Relaxed point defects in ScHf4N5 (R-3m)

Each is one defect in a periodic cell, named by the atoms that it adds and removes. Nearby atoms may have rearranged, and its site needn't be the most stable one. Unless it was free, the lattice is the bulk crystal's, which may come from another functional.

One interstitial F atom (FHf36N45Sc9), relaxed in PBEsol with the lattice free:
91
Lattice="4.785 8.2842 0.003 4.785 -8.2842 -0.003 0 7.359 -13.0141" pbc="T T T"
Sc 4.791 -0.842 -12.977
Sc 3.198 1.829 -13.009
Sc 1.687 4.542 -12.98
Sc 7.895 4.542 -12.98
Sc 4.791 4.587 -13.006
Sc 1.599 10.113 -13.006
N 4.791 2.752 -11.684
N 3.192 5.504 -11.688
N 6.389 5.504 -11.688
N 1.594 8.275 -11.688
N 4.791 8.271 -11.689
N 7.988 8.275 -11.688
N 3.189 11.039 -11.686
N 6.392 11.039 -11.686
N 4.791 13.804 -11.391
Hf 4.791 0.919 -10.399
Hf 3.205 3.666 -10.4
Hf 6.377 3.666 -10.4
Hf 1.619 6.44 -10.387
Hf 4.791 6.432 -10.409
Hf 7.962 6.44 -10.387
Hf 3.195 9.194 -10.411
Hf 6.386 9.194 -10.411
Hf 4.791 11.943 -10.388
N 4.791 -0.926 -9.096
N 3.193 1.828 -9.106
N 6.388 1.828 -9.106
N 1.604 4.586 -9.09
N 4.791 4.597 -9.104
N 7.977 4.586 -9.09
N 3.197 7.357 -9.093
N 6.384 7.357 -9.093
N 4.791 10.117 -9.09
Hf 4.791 -2.768 -7.786
Hf 3.195 -0.003 -7.796
Hf 6.387 -0.003 -7.796
Hf 1.607 2.749 -7.794
Hf 4.791 2.75 -7.811
Hf 7.974 2.749 -7.794
Hf 3.203 5.513 -7.798
Hf 6.378 5.513 -7.798
Hf 4.791 8.269 -7.811
N 4.791 0.911 -6.494
N 3.19 3.673 -6.507
N 6.392 3.673 -6.507
N 1.61 6.432 -6.505
N 4.791 6.439 -6.497
N 7.972 6.432 -6.505
N 3.203 9.194 -6.505
N 6.379 9.194 -6.505
N 4.791 11.949 -6.499
Hf 4.791 -0.937 -5.216
Hf 3.195 1.831 -5.215
Hf 6.387 1.831 -5.215
Hf 1.599 4.596 -5.196
Hf 4.791 4.582 -5.207
Hf 7.982 4.596 -5.196
Hf 3.188 7.358 -5.199
Hf 6.394 7.358 -5.199
Hf 4.791 10.116 -5.193
N 4.791 -2.766 -3.905
N 3.201 -0.005 -3.907
N 6.38 -0.005 -3.907
N 1.609 2.748 -3.906
N 4.791 2.746 -3.906
N 7.972 2.748 -3.906
N 3.209 5.52 -3.894
N 6.373 5.52 -3.894
N 4.791 8.263 -3.899
Hf 4.791 -4.607 -2.6
Hf 3.208 -1.849 -2.598
Hf 6.374 -1.849 -2.598
Hf 1.601 0.919 -2.592
Hf 4.791 0.911 -2.616
Hf 7.981 0.919 -2.592
Hf 3.187 3.664 -2.594
Hf 6.394 3.664 -2.594
Hf 4.791 6.436 -2.636
N 1.793 -0.819 -1.4
N 7.788 -0.819 -1.4
N 4.791 4.373 -1.406
N 4.791 -6.452 -1.305
N 3.195 -3.69 -1.308
N 6.386 -3.69 -1.308
N 4.791 -0.924 -1.325
N 3.2 1.832 -1.326
N 6.381 1.832 -1.326
F 4.791 6.432 -0.558
Sc 3.207 0.002 0
Sc 6.374 0.002 0
Sc 4.791 2.745 -0.003
